Relaxed point defects in La3CuSnS7 (P63)

Each is one defect in a periodic cell, named by the atoms that it adds and removes. Nearby atoms may have rearranged, and its site needn't be the most stable one. Unless it was free, the lattice is the bulk crystal's, which may come from another functional.

S in place of one La atom (Cu4La11S29Sn4, charge -2, atomic moments summing to 0.7 μB), loosely relaxed in r2SCAN:
48
Lattice="10.3346 0 0 5.1673 8.9501 0 0 0 12.2758" pbc="T T T"
La 12.9 6.855 0.009
S 2.061 1.267 0.235
S 5.454 6.785 0.213
Cu 0.271 0.007 0.621
S 9.266 1.728 0.586
S 12.187 4.626 1.642
S 8.235 5.09 1.578
S 10.625 8.007 1.597
S 5.19 3.043 1.83
Sn 10.301 5.784 2.521
La 7.518 1.403 2.934
La 2.605 2.015 3.007
La 5.673 5.797 3.054
S 13.762 7.701 3.202
S 7.274 8.112 3.318
Cu 0.062 0.056 3.5
S 10.192 2.291 3.572
S 4.955 0.848 4.545
S 3.488 4.343 4.616
S 7.208 3.85 4.706
S 10.336 5.952 4.908
Sn 5.175 2.97 5.635
La 12.934 7.011 6.018
La 8.178 7.752 6.11
S 8.266 0.858 6.253
La 9.927 3.198 6.268
S 5.451 6.751 6.29
Cu 0.037 0.039 6.409
S 1.873 1.374 6.389
S 10.649 8.167 7.636
S 12.108 4.705 7.705
S 8.34 5.221 7.747
S 5.08 2.98 7.989
Sn 10.382 6.032 8.739
La 7.298 1.265 9.103
La 5.567 5.767 9.144
S 9.967 2.192 9.192
La 2.424 2.03 9.252
Cu 15.451 8.942 9.317
S 13.675 7.59 9.39
S 7.197 8.099 9.373
S 4.789 0.86 10.724
S 7.146 3.899 10.682
S 3.431 4.357 10.776
S 10.407 5.966 11.066
Sn 5.202 3.025 11.734
S 7.562 0.88 12.095
La 8.278 7.586 12.204

S in place of one Cu atom (Cu3La12S29Sn4, charge +3), loosely relaxed in r2SCAN:
48
Lattice="10.3346 0 0 5.1673 8.9501 0 0 0 12.2758" pbc="T T T"
S 8.501 0.747 0.244
S 1.562 1.223 0.245
S 5.438 6.987 0.232
S 5.171 8.948 1.018
S 12.019 4.581 1.505
S 8.294 5.196 1.529
S 10.691 8.122 1.507
S 5.16 2.972 1.897
Sn 10.34 5.97 2.57
La 7.322 1.209 3.188
La 2.552 2.011 3.191
La 5.633 5.734 3.191
S 13.7 7.542 3.244
S 7.27 8.094 3.246
S 10.022 2.237 3.279
Cu 5.158 8.935 3.436
S 4.863 0.808 4.653
S 7.194 3.797 4.687
S 3.443 4.327 4.665
S 10.341 5.97 4.912
Sn 5.159 2.971 5.666
La 9.881 3.205 6.107
La 12.939 6.953 6.091
La 8.173 7.729 6.1
Cu 0.005 0.004 6.326
S 8.257 0.854 6.253
S 1.792 1.376 6.263
S 5.468 6.724 6.255
S 12.08 4.631 7.677
S 8.305 5.134 7.696
S 10.629 8.158 7.665
S 5.152 2.973 8.014
Sn 10.343 5.98 8.612
La 7.341 1.217 9.035
La 2.546 1.977 9.035
La 5.612 5.758 9.036
S 10.038 2.213 9.38
S 13.705 7.576 9.4
S 7.23 8.086 9.386
Cu 15.491 8.937 9.391
S 4.861 0.825 10.784
S 7.181 3.781 10.8
S 3.457 4.314 10.796
S 10.335 5.978 10.985
Sn 5.162 2.971 11.82
La 9.832 3.372 12.143
La 12.831 6.831 12.153
La 8.338 7.702 12.153

S in place of one Cu atom (Cu3La12S29Sn4, charge +2, atomic moments summing to 0.7 μB), loosely relaxed in r2SCAN:
48
Lattice="10.3346 0 0 5.1673 8.9501 0 0 0 12.2758" pbc="T T T"
S 2.107 1.645 0.079
S 8.41 0.689 0.23
S 5.294 6.832 0.261
S 15.38 8.795 0.918
S 12.02 4.677 1.539
S 8.289 5.209 1.532
S 10.661 8.167 1.53
S 5.229 3.009 1.901
Sn 10.297 6.021 2.58
La 2.587 2.04 3.007
La 7.306 1.192 3.199
S 10.028 2.236 3.184
La 5.621 5.731 3.208
S 7.248 8.12 3.169
Cu 15.449 8.919 3.296
S 13.657 7.529 3.353
S 4.824 0.801 4.63
S 7.168 3.777 4.7
S 3.408 4.31 4.658
S 10.333 5.984 4.929
Sn 5.115 2.951 5.664
La 9.922 3.197 6.072
La 8.174 7.753 6.097
S 8.268 0.863 6.241
La 12.941 6.941 6.156
S 1.785 1.364 6.323
S 5.483 6.718 6.262
Cu 5.175 8.948 6.331
S 12.049 4.609 7.715
S 8.301 5.114 7.672
S 10.614 8.145 7.685
S 5.131 2.954 8.015
Sn 10.311 5.968 8.647
La 7.37 1.245 9.036
La 5.666 5.73 9.069
La 2.545 1.975 9.195
S 13.715 7.561 9.34
S 10.044 2.196 9.439
S 7.231 8.073 9.442
Cu 5.162 8.92 9.414
S 5.015 0.745 10.774
S 7.203 3.725 10.844
S 3.558 4.378 10.752
S 10.203 5.952 11.018
Sn 5.142 2.91 11.819
La 12.725 6.848 12.068
La 9.928 3.268 12.234
La 8.228 7.859 12.236

La in place of one S atom (Cu4La13S27Sn4, charge +1), loosely relaxed in r2SCAN:
48
Lattice="10.3346 0 0 5.1673 8.9501 0 0 0 12.2758" pbc="T T T"
La 12.981 7.11 0.133
S 8.54 1.06 0.343
S 5.614 6.691 0.361
S 2.072 1.266 0.458
Cu 5.344 8.923 0.545
La 7.4 4.666 1.145
S 10.737 8.289 1.557
S 12.265 4.787 1.665
S 5.176 3.015 1.87
Sn 10.19 5.974 2.399
La 7.388 1.24 3.205
S 10.218 2.111 3.195
La 2.68 1.795 3.312
S 7.218 7.8 3.308
Cu 5.221 8.836 3.349
S 13.637 7.648 3.364
La 5.18 5.683 3.667
S 7.792 4.147 3.757
S 4.932 0.797 4.785
S 10.388 6.138 4.823
S 3.033 4.183 4.882
Sn 5.277 3.133 5.66
La 10.07 3.348 5.845
La 8.156 7.605 6.088
La 12.754 7.068 6.17
S 8.261 1.039 6.284
S 1.753 1.246 6.253
Cu 10.25 -0.001 6.357
S 5.314 6.707 6.409
S 12.006 4.688 7.737
S 8.244 4.982 7.679
S 10.506 8.1 7.813
S 5.135 2.969 8.089
Sn 10.205 5.888 8.751
La 2.602 1.878 8.911
La 7.437 1.321 9.095
La 5.49 5.733 9.193
S 7.217 8.007 9.428
S 10.167 2.201 9.496
S 13.678 7.642 9.553
Cu 5.183 8.922 9.642
S 4.925 0.746 10.649
S 6.981 3.727 10.83
S 3.185 4.219 10.781
S 10.234 5.86 11.158
Sn 4.851 2.839 11.765
La 10.583 3.134 12.233
La 8.421 7.879 12.167

La in place of one S atom (Cu4La13S27Sn4, charge +3), loosely relaxed in r2SCAN:
48
Lattice="10.3346 0 0 5.1673 8.9501 0 0 0 12.2758" pbc="T T T"
La 13.005 7.105 0.093
S 8.541 1.157 0.308
S 5.58 6.699 0.349
S 2.065 1.248 0.448
Cu 0.144 0.011 0.542
La 7.806 3.696 1.368
S 10.685 8.15 1.59
S 12.324 4.742 1.679
S 5.16 2.967 1.895
Sn 10.201 5.84 2.424
La 2.489 1.991 3.23
S 9.896 2.326 3.189
La 5.346 5.886 3.243
Cu 10.276 0.08 3.311
S 13.66 7.614 3.314
S 7.168 8.052 3.31
La 7.163 0.95 3.397
S 7.18 3.864 4.462
S 4.753 0.87 4.779
S 3.358 4.335 4.757
S 10.354 6.022 4.851
Sn 5.169 3.074 5.664
La 9.891 3.283 6.092
La 8.121 7.632 6.113
S 1.708 1.345 6.183
La 12.854 6.961 6.207
Cu 10.259 0.006 6.329
S 8.203 0.909 6.303
S 5.384 6.723 6.337
S 12.032 4.662 7.73
S 10.573 8.167 7.742
S 8.274 5.084 7.792
S 5.293 3.063 8.009
Sn 10.292 5.995 8.729
La 2.682 1.865 8.833
La 7.437 1.289 9.186
La 5.582 5.826 9.186
S 10.19 2.217 9.325
S 7.257 8.067 9.401
Cu 0.041 0.004 9.546
S 13.721 7.648 9.53
S 4.911 0.776 10.681
S 3.213 4.203 10.722
S 7.02 3.865 10.934
S 10.397 6.021 11.117
Sn 4.903 2.881 11.771
La 10.852 3.264 11.923
La 8.308 7.75 12.231

La in place of one S atom (Cu4La13S27Sn4, charge +5), loosely relaxed in r2SCAN:
48
Lattice="10.3346 0 0 5.1673 8.9501 0 0 0 12.2758" pbc="T T T"
S 1.907 1.417 0.224
S 5.419 6.834 0.35
S 8.478 1.302 0.426
Cu 10.384 0.125 0.529
S 10.624 8.278 1.484
S 11.601 4.53 1.562
S 5.445 3.098 1.939
La 8.414 3.879 1.92
Sn 11.204 6.459 2.882
La 2.471 1.93 3.082
S 7.183 7.918 3.18
La 5.323 5.758 3.271
Cu 5.132 8.841 3.259
La 7.139 1.007 3.351
S 9.908 2.064 3.433
S 13.49 7.447 3.358
S 7.192 3.855 4.598
S 4.703 0.811 4.685
S 3.263 4.26 4.708
S 10.219 5.917 4.924
Sn 5.079 2.995 5.625
La 8.062 7.654 6.104
S 8.159 0.803 6.241
S 1.737 1.291 6.22
La 9.906 3.152 6.21
S 5.37 6.669 6.306
Cu 15.416 8.899 6.283
La 12.862 6.877 6.373
S 8.258 5.094 7.748
S 10.52 8.198 7.723
S 11.964 4.629 7.895
S 5.256 3.047 7.968
Sn 10.203 6.059 8.76
La 7.339 1.198 9.032
La 2.764 1.875 8.97
S 10.09 2.045 9.011
La 5.661 5.747 9.224
S 13.692 7.573 9.368
S 7.271 8.074 9.371
Cu 5.187 8.84 9.359
S 5.043 0.887 10.793
S 3.48 4.298 10.807
S 10.317 6.098 11.139
S 7.379 4.155 11.236
La 10.36 3.173 11.429
Sn 5.257 3.039 11.83
La 13.002 7.095 12.081
La 8.089 7.841 12.158

La in place of one S atom (Cu4La13S27Sn4, charge -1), loosely relaxed in r2SCAN:
48
Lattice="10.3346 0 0 5.1673 8.9501 0 0 0 12.2758" pbc="T T T"
La 10.73 2.972 0.035
S 5.726 6.694 0.069
La 13.134 7.057 0.182
S 8.666 0.946 0.337
S 2.287 1.111 0.509
Cu 5.501 8.862 0.481
La 7.408 4.724 1.137
S 10.826 8.276 1.332
S 12.218 4.795 1.71
S 5.152 3.022 1.879
Sn 10.114 6.051 2.39
La 7.444 1.234 3.123
S 10.234 2.115 3.173
La 2.684 1.857 3.313
S 13.686 7.617 3.308
S 7.214 7.773 3.344
Cu 5.246 8.838 3.305
S 7.8 4.107 3.789
La 5.279 5.686 3.802
S 4.949 0.834 4.662
S 3.036 4.21 4.879
S 10.413 6.224 4.851
Sn 5.294 3.13 5.638
La 10.05 3.503 5.887
La 8.214 7.665 6.142
S 8.273 1.116 6.206
S 1.739 1.327 6.177
La 12.746 7.088 6.215
Cu 10.251 0.062 6.308
S 5.316 6.776 6.44
S 10.608 8.379 7.596
S 8.323 5.147 7.71
S 11.925 4.822 7.786
S 5.121 3.091 8.063
La 2.545 2.043 8.789
La 7.403 1.361 9.005
Sn 10.243 6.253 9.029
La 5.579 5.769 9.223
S 7.214 8.123 9.196
Cu 10.32 0.019 9.512
S 10.136 2.233 9.453
S 13.676 7.645 9.519
S 4.864 0.831 10.427
S 3.051 4.234 10.807
S 6.778 3.617 10.887
S 9.428 5.187 11.642
Sn 4.68 2.783 11.799
La 8.599 7.803 11.751

La in place of one S atom (Cu4La13S27Sn4, charge +2, atomic moments summing to 0.5 μB), relaxed in r2SCAN:
48
Lattice="10.3346 0 0 5.1673 8.9501 0 0 0 12.2758" pbc="T T T"
La 12.989 7.138 0.092
S 8.541 1.132 0.264
S 5.546 6.698 0.337
S 2.049 1.235 0.406
Cu 0.138 0.006 0.512
La 7.867 3.666 1.458
S 10.66 8.138 1.611
S 12.292 4.755 1.665
S 5.128 2.991 1.869
Sn 10.164 5.828 2.451
La 2.506 1.968 3.185
S 9.954 2.293 3.232
La 5.314 5.857 3.215
Cu 10.28 0.047 3.318
La 7.176 1.035 3.335
S 13.646 7.617 3.317
S 7.168 8.013 3.29
S 7.183 3.913 4.514
S 3.349 4.318 4.748
S 4.757 0.859 4.763
S 10.371 6.036 4.883
Sn 5.172 3.063 5.645
La 9.911 3.28 6.089
La 8.116 7.615 6.085
S 1.735 1.336 6.212
La 12.851 6.997 6.181
S 8.217 0.93 6.332
Cu 10.27 0.016 6.354
S 5.377 6.732 6.361
S 12.051 4.679 7.715
S 10.564 8.184 7.725
S 8.293 5.094 7.798
S 5.287 3.053 7.998
Sn 10.317 6.013 8.72
La 2.695 1.864 8.882
La 7.437 1.3 9.216
La 5.566 5.81 9.212
S 10.197 2.216 9.307
S 7.254 8.056 9.407
Cu 0.042 0.002 9.543
S 13.718 7.653 9.521
S 4.919 0.762 10.702
S 3.201 4.216 10.721
S 7.015 3.858 10.953
S 10.436 6.05 11.096
Sn 4.907 2.892 11.758
La 10.801 3.274 11.913
La 8.29 7.696 12.246

La in place of one S atom (Cu4La13S27Sn4, charge +4, atomic moments summing to 0.5 μB), loosely relaxed in r2SCAN:
48
Lattice="10.3346 0 0 5.1673 8.9501 0 0 0 12.2758" pbc="T T T"
S 1.926 1.36 0.173
S 8.437 1.183 0.369
S 5.394 6.819 0.375
Cu 0.062 0.106 0.514
S 10.614 8.424 1.378
S 11.795 4.559 1.515
S 5.436 3.133 1.944
La 8.582 4.217 2.334
Sn 10.944 6.482 2.686
La 2.524 1.88 3.009
La 7.195 1.111 3.211
S 7.147 7.869 3.195
La 5.205 5.746 3.256
S 13.378 7.46 3.313
Cu 5.097 8.822 3.292
S 9.998 2.075 3.428
S 4.747 0.74 4.628
S 7.111 3.867 4.716
S 3.218 4.192 4.702
S 10.116 5.818 4.813
Sn 5.018 2.906 5.634
La 8.059 7.618 6.106
S 8.182 0.814 6.225
La 9.958 3.119 6.235
S 1.772 1.254 6.295
S 5.336 6.659 6.291
La 12.831 6.897 6.272
Cu 15.427 8.891 6.306
S 10.532 8.155 7.689
S 12.013 4.635 7.838
S 8.278 5.063 7.758
S 5.217 3.003 7.974
Sn 10.243 6.016 8.748
La 7.358 1.187 9.007
La 2.734 1.894 9.091
S 10.092 2.097 9.101
La 5.645 5.742 9.184
S 13.713 7.584 9.342
S 7.274 8.056 9.385
Cu 5.202 8.869 9.375
S 5.091 0.944 10.781
S 3.544 4.314 10.799
S 10.364 6.079 11.117
S 7.431 4.277 11.312
La 10.232 3.135 11.622
Sn 5.342 3.097 11.835
La 13 7.151 12.096
La 8.077 7.719 12.162

La in place of one S atom (Cu4La13S27Sn4, charge -2, atomic moments summing to 0.7 μB), loosely relaxed in r2SCAN:
48
Lattice="10.3346 0 0 5.1673 8.9501 0 0 0 12.2758" pbc="T T T"
S 5.711 6.679 0.145
La 13.112 7.055 0.175
S 8.651 0.986 0.342
S 2.263 1.074 0.537
Cu 5.459 8.858 0.512
La 7.398 4.642 1.092
S 10.827 8.325 1.309
S 12.158 4.819 1.704
S 5.194 3.149 2.143
Sn 10.052 6.098 2.372
La 7.439 1.285 3.176
S 10.245 2.119 3.182
La 2.702 1.878 3.322
S 13.69 7.632 3.303
Cu 5.246 8.85 3.327
S 7.228 7.819 3.389
S 7.921 4.182 3.792
La 5.321 5.704 3.767
S 4.932 0.8 4.682
S 10.438 6.249 4.815
S 3.06 4.239 4.884
Sn 5.313 3.119 5.576
La 10.066 3.525 5.865
S 8.291 1.122 6.205
S 1.755 1.334 6.189
La 12.78 7.078 6.181
La 8.23 7.66 6.15
Cu 10.268 0.058 6.311
S 5.336 6.765 6.447
S 10.648 8.34 7.544
S 11.944 4.818 7.742
S 8.345 5.144 7.702
S 5.127 3.092 8.004
La 2.56 2.046 8.805
La 7.355 1.358 9.017
Sn 10.288 6.248 9.017
La 5.557 5.729 9.241
S 7.191 8.092 9.203
S 10.13 2.218 9.428
Cu 10.309 0.007 9.503
S 13.671 7.634 9.537
S 4.828 0.753 10.312
S 3.005 4.242 10.781
S 6.705 3.576 10.868
S 9.413 5.168 11.593
La 8.604 7.797 11.747
Sn 4.587 2.664 11.903
La 10.77 2.981 12.251

La in place of one Sn atom (Cu4La13S28Sn3, charge -1), loosely relaxed in r2SCAN:
48
Lattice="10.3346 0 0 5.1673 8.9501 0 0 0 12.2758" pbc="T T T"
S 8.287 0.869 0.136
S 1.797 1.361 0.138
S 5.448 6.746 0.14
Cu 0.015 0.013 0.223
S 12.174 4.55 1.427
S 10.647 8.302 1.403
S 8.181 5.074 1.454
S 5.16 2.987 1.857
La 10.34 6.002 2.79
La 7.311 1.209 2.954
La 2.545 2.017 2.963
La 5.646 5.736 2.96
S 10.041 2.234 3.272
S 13.674 7.568 3.279
S 7.256 8.071 3.264
Cu 15.491 8.934 3.359
S 4.867 0.802 4.595
S 7.199 3.804 4.629
S 3.453 4.323 4.605
S 10.335 5.963 5.412
Sn 5.168 2.967 5.608
La 9.9 3.188 6.219
La 12.942 6.982 6.213
La 8.147 7.716 6.223
S 1.797 1.37 6.345
Cu 0.008 0.007 6.422
S 8.264 0.862 6.356
S 5.458 6.727 6.352
S 12.109 4.613 7.812
S 8.277 5.105 7.836
S 10.622 8.19 7.808
S 5.158 2.973 7.965
Sn 10.34 5.976 8.719
La 7.333 1.217 9.197
La 2.554 1.997 9.185
La 5.621 5.749 9.195
S 10.039 2.216 9.368
S 13.704 7.572 9.37
S 7.238 8.09 9.361
Cu 15.491 8.936 9.449
S 4.848 0.847 10.707
S 7.174 3.778 10.743
S 3.483 4.324 10.718
S 10.337 5.975 11.078
Sn 5.164 2.974 11.778
La 9.881 3.214 12.229
La 12.941 6.953 12.221
La 8.178 7.738 12.232

Cu in place of one S atom (Cu5La12S27Sn4, charge +1), loosely relaxed in r2SCAN:
48
Lattice="10.3346 0 0 5.1673 8.9501 0 0 0 12.2758" pbc="T T T"
La 9.965 3.202 0.036
La 8.234 7.685 0.011
S 5.447 6.719 0.13
S 8.303 0.863 0.17
S 1.832 1.317 0.255
Cu 5.197 8.939 0.254
S 12.134 4.652 1.604
S 8.464 5.155 1.585
S 10.682 8.087 1.585
S 5.132 2.893 1.838
La 5.362 5.673 2.835
La 7.342 1.195 2.957
Sn 10.61 6.028 2.99
La 2.566 1.938 3.053
S 10.071 2.131 3.307
S 13.665 7.571 3.352
S 7.24 7.907 3.4
Cu 5.174 8.856 3.57
Cu 8.162 5.808 3.745
S 4.914 0.874 4.634
S 7.246 3.876 4.571
S 3.433 4.32 4.643
Sn 5.196 3.041 5.657
La 9.853 3.135 6.115
La 13.043 6.98 6.184
S 1.777 1.4 6.333
La 8.095 7.818 6.268
S 8.254 0.878 6.368
S 5.458 6.747 6.447
Cu 10.331 0.028 6.511
S 12.024 4.63 7.577
S 8.334 5.15 7.635
S 10.658 8.087 7.612
S 5.195 3.004 8.007
Sn 10.345 5.95 8.677
La 7.374 1.234 9.218
La 2.561 2.004 9.177
La 5.639 5.762 9.253
S 10.07 2.227 9.409
S 13.716 7.581 9.375
S 7.276 8.103 9.393
Cu 5.184 8.943 9.467
S 4.882 0.794 10.733
S 7.207 3.802 10.822
S 3.433 4.305 10.759
S 10.348 5.938 11.035
Sn 5.163 2.952 11.754
La 12.891 6.976 12.202

Cu in place of one S atom (Cu5La12S27Sn4, charge +3), relaxed in r2SCAN:
48
Lattice="10.3346 0 0 5.1673 8.9501 0 0 0 12.2758" pbc="T T T"
Cu 0.072 0.117 0.1
S 8.303 0.948 0.119
S 1.85 1.476 0.276
S 8.38 5.277 1.405
S 10.704 8.285 1.487
S 5.139 2.904 1.795
Cu 10.291 0.315 2.614
La 5.675 5.597 2.639
Sn 9.533 6.749 2.861
La 7.394 1.357 3.054
S 10.168 2.493 3.053
S 13.912 7.667 3.136
La 2.667 1.979 3.167
S 7.346 8.034 3.32
S 7.238 3.975 4.541
S 3.503 4.471 4.462
Cu 5.352 7.826 4.549
S 4.977 0.918 4.679
S 10.405 6.09 4.917
Sn 5.215 3.165 5.576
La 9.924 3.329 6.013
La 12.967 7.1 6.119
S 8.304 1 6.225
S 1.847 1.48 6.229
La 8.237 7.808 6.329
S 5.482 6.862 6.497
Cu 10.371 0.209 6.644
S 12.134 4.724 7.592
S 10.717 8.197 7.74
S 8.379 5.188 7.771
S 5.195 3.151 7.931
Sn 10.441 6 8.715
La 7.385 1.386 9.057
La 2.596 2.145 9.052
La 5.642 5.843 9.248
S 13.744 7.718 9.343
S 7.291 8.222 9.279
Cu 10.377 0.119 9.427
S 10.099 2.338 9.351
S 4.916 0.893 10.611
S 7.207 3.882 10.809
S 3.396 4.386 10.855
S 10.464 6.004 11.092
Sn 5.166 2.996 11.706
La 8.254 7.887 11.985
La 13.009 7.153 12.055
La 9.882 3.231 12.165
S 5.526 6.848 12.244

Cu in place of one S atom (Cu5La12S27Sn4, charge -1), loosely relaxed in r2SCAN:
48
Lattice="10.3346 0 0 5.1673 8.9501 0 0 0 12.2758" pbc="T T T"
La 9.99 3.196 0.079
La 8.234 7.675 0.053
S 8.318 0.872 0.233
S 5.457 6.694 0.196
S 1.846 1.321 0.27
Cu 5.212 8.928 0.326
S 12.226 4.639 1.542
S 8.576 5.2 1.508
S 10.766 8.089 1.486
S 5.147 2.905 1.885
La 5.382 5.628 3.035
Sn 10.808 6.08 2.984
La 7.226 1.192 3.091
La 2.58 1.944 3.142
S 7.131 7.985 3.241
S 10.028 2.166 3.27
S 13.622 7.554 3.365
Cu 15.423 8.903 3.396
Cu 8.313 6.039 3.557
S 4.736 0.371 4.483
S 7.492 4.297 4.638
S 3.476 4.226 4.733
Sn 5.428 2.758 5.624
La 9.828 3.201 6.051
La 8.069 7.75 6.137
La 12.969 6.968 6.154
S 8.204 0.928 6.332
S 1.748 1.378 6.317
S 5.381 6.775 6.422
Cu 10.279 0.051 6.48
S 11.989 4.645 7.588
S 10.603 8.112 7.621
S 8.316 5.144 7.707
S 5.111 3.003 8.097
Sn 10.324 5.981 8.701
La 7.33 1.289 9.21
La 2.577 1.966 9.17
La 5.605 5.731 9.234
S 10.057 2.222 9.428
S 13.677 7.592 9.364
S 7.232 8.084 9.424
Cu 15.483 8.939 9.476
S 4.88 0.778 10.778
S 3.415 4.289 10.785
S 7.195 3.806 10.864
S 10.368 5.944 11.048
Sn 5.152 2.947 11.785
La 12.942 6.971 12.202

Cu in place of one S atom (Cu5La12S27Sn4, charge -3), loosely relaxed in r2SCAN:
48
Lattice="10.3346 0 0 5.1673 8.9501 0 0 0 12.2758" pbc="T T T"
S 8.335 0.886 0.205
S 5.455 6.676 0.201
S 1.861 1.303 0.317
Cu 5.215 8.917 0.317
S 10.784 8.054 1.445
S 12.312 4.613 1.494
S 8.63 5.185 1.473
S 5.179 2.799 2.424
Sn 10.826 6.028 2.926
La 5.287 5.561 3.082
La 7.228 1.189 3.203
La 2.648 1.848 3.232
S 10.068 2.138 3.29
S 7.107 7.932 3.273
S 13.606 7.534 3.37
Cu 15.411 8.867 3.409
Cu 8.265 5.994 3.507
S 4.809 0.107 4.56
S 7.504 4.274 4.669
S 3.389 4.245 4.836
Sn 5.403 2.736 5.56
La 9.854 3.197 6.033
La 12.906 7.033 6.145
La 8.064 7.703 6.172
S 8.208 0.959 6.341
S 1.779 1.355 6.301
Cu 10.281 0.053 6.437
S 5.341 6.772 6.392
S 11.946 4.685 7.472
S 8.329 5.13 7.665
S 10.57 8.105 7.665
S 5.168 3.028 8.051
Sn 10.32 5.956 8.7
La 2.69 2.003 9.17
La 5.569 5.7 9.222
La 7.288 1.393 9.329
S 13.686 7.693 9.312
Cu 10.343 0.044 9.446
S 10.132 2.275 9.392
S 7.232 8.078 9.399
S 3.237 4.457 10.479
S 4.872 0.846 10.767
S 7.254 3.887 10.757
S 10.346 5.953 11.045
Sn 5.028 3.181 11.959
La 12.948 6.95 12.101
La 10.013 3.194 12.269
La 8.261 7.695 12.253

Cu in place of one S atom (Cu5La12S27Sn4, charge +2, atomic moments summing to 0.7 μB), loosely relaxed in r2SCAN:
48
Lattice="10.3346 0 0 5.1673 8.9501 0 0 0 12.2758" pbc="T T T"
Cu 0.104 0.149 0.087
S 8.33 0.961 0.083
S 1.865 1.537 0.206
S 10.795 8.31 1.375
S 8.452 5.378 1.481
S 5.123 2.935 1.787
La 5.723 5.636 2.632
Cu 10.273 0.309 2.659
La 7.363 1.319 3
S 10.107 2.502 3.022
Sn 9.591 6.938 3.002
La 2.604 2 3.131
S 13.836 7.653 3.142
S 7.128 8.17 3.244
S 7.23 3.936 4.532
S 3.52 4.456 4.458
S 4.937 0.875 4.629
Cu 5.278 7.81 4.577
S 10.556 5.915 4.976
Sn 5.208 3.125 5.565
La 9.938 3.299 6.033
La 12.949 7.058 6.137
S 8.303 0.971 6.238
La 8.252 7.761 6.235
S 1.862 1.457 6.255
S 5.49 6.843 6.504
Cu 10.376 0.191 6.667
S 12.152 4.693 7.664
S 10.692 8.185 7.733
S 8.375 5.175 7.763
S 5.186 3.126 7.926
Sn 10.431 5.989 8.715
La 7.393 1.376 9.051
La 2.588 2.13 9.089
La 5.652 5.841 9.243
S 13.745 7.712 9.341
S 7.303 8.204 9.281
Cu 10.386 0.109 9.436
S 10.09 2.331 9.365
S 4.925 0.892 10.595
S 7.21 3.88 10.8
S 3.426 4.401 10.837
S 10.463 6.012 11.089
Sn 5.17 2.99 11.701
La 8.283 7.895 12.028
La 13.022 7.161 12.07
La 9.849 3.28 12.214
S 5.544 6.871 12.239

Cu in place of one La atom (Cu5La11S28Sn4, charge -2), loosely relaxed in r2SCAN:
48
Lattice="10.3346 0 0 5.1673 8.9501 0 0 0 12.2758" pbc="T T T"
La 8.159 7.73 0.027
S 8.264 0.873 0.14
S 1.732 1.362 0.219
S 5.447 6.676 0.241
Cu 5.151 8.854 0.556
S 8.266 5.182 1.588
S 10.646 8.117 1.596
S 12.216 4.716 1.664
S 5.147 3.009 1.859
Sn 10.329 5.883 2.522
La 7.407 1.309 2.952
La 2.501 2.068 2.993
La 5.64 5.804 3.052
S 13.731 7.671 3.336
S 7.237 8.155 3.305
S 10.061 2.279 3.424
Cu 10.344 0.06 3.492
S 4.894 0.855 4.566
S 7.182 3.836 4.681
S 3.465 4.343 4.658
S 10.345 5.999 4.918
Sn 5.162 2.973 5.656
La 12.943 7.012 6.119
La 8.176 7.772 6.107
La 9.884 3.222 6.167
S 5.469 6.76 6.341
Cu 10.355 0.044 6.444
S 8.258 0.886 6.366
S 1.828 1.4 6.382
S 12.044 4.695 7.727
S 8.33 5.215 7.737
S 10.63 8.185 7.685
S 5.134 2.965 8.017
Sn 10.34 6.046 8.784
S 9.987 2.231 9.204
La 5.62 5.748 9.195
La 7.31 1.215 9.253
La 2.486 2.032 9.252
S 13.696 7.565 9.369
S 7.213 8.111 9.409
Cu 15.466 8.94 9.358
S 7.165 3.833 10.75
S 4.816 0.873 10.803
S 3.416 4.357 10.769
S 10.337 6.055 11.111
Cu 10.098 1.802 11.351
Sn 5.171 3.052 11.773
La 12.923 6.966 12.263

Cu in place of one La atom (Cu5La11S28Sn4, charge -1, atomic moments summing to 0.8 μB), loosely relaxed in r2SCAN:
48
Lattice="10.3346 0 0 5.1673 8.9501 0 0 0 12.2758" pbc="T T T"
La 8.201 7.695 0.005
S 8.311 0.889 0.137
S 5.451 6.676 0.23
S 1.653 1.34 0.253
Cu 5.113 8.824 0.629
S 8.272 5.199 1.584
S 10.685 8.128 1.564
S 12.227 4.703 1.663
S 5.147 3.002 1.87
Sn 10.346 5.892 2.514
La 7.402 1.311 3.01
La 2.51 2.085 3.075
La 5.642 5.807 3.068
S 13.738 7.672 3.327
S 7.243 8.167 3.287
S 10.059 2.28 3.412
Cu 10.347 0.063 3.496
S 4.897 0.856 4.581
S 7.194 3.849 4.681
S 3.474 4.363 4.674
S 10.351 6.015 4.905
Sn 5.175 2.984 5.652
La 9.878 3.248 6.144
La 12.943 7.016 6.121
La 8.172 7.768 6.097
S 5.469 6.775 6.34
Cu 10.347 0.06 6.439
S 8.255 0.904 6.364
S 1.823 1.414 6.353
S 12.035 4.684 7.724
S 8.322 5.213 7.732
S 10.621 8.187 7.687
S 5.141 2.975 8.012
Sn 10.333 6.042 8.772
La 7.279 1.214 9.222
La 2.516 2.031 9.179
S 9.981 2.219 9.241
La 5.628 5.75 9.188
Cu 15.465 8.941 9.337
S 13.692 7.567 9.367
S 7.213 8.122 9.404
S 7.172 3.813 10.75
S 4.782 0.878 10.824
S 3.413 4.34 10.766
S 10.325 6 11.1
Cu 10.113 1.824 11.394
Sn 5.177 3.061 11.786
La 12.889 6.893 12.219
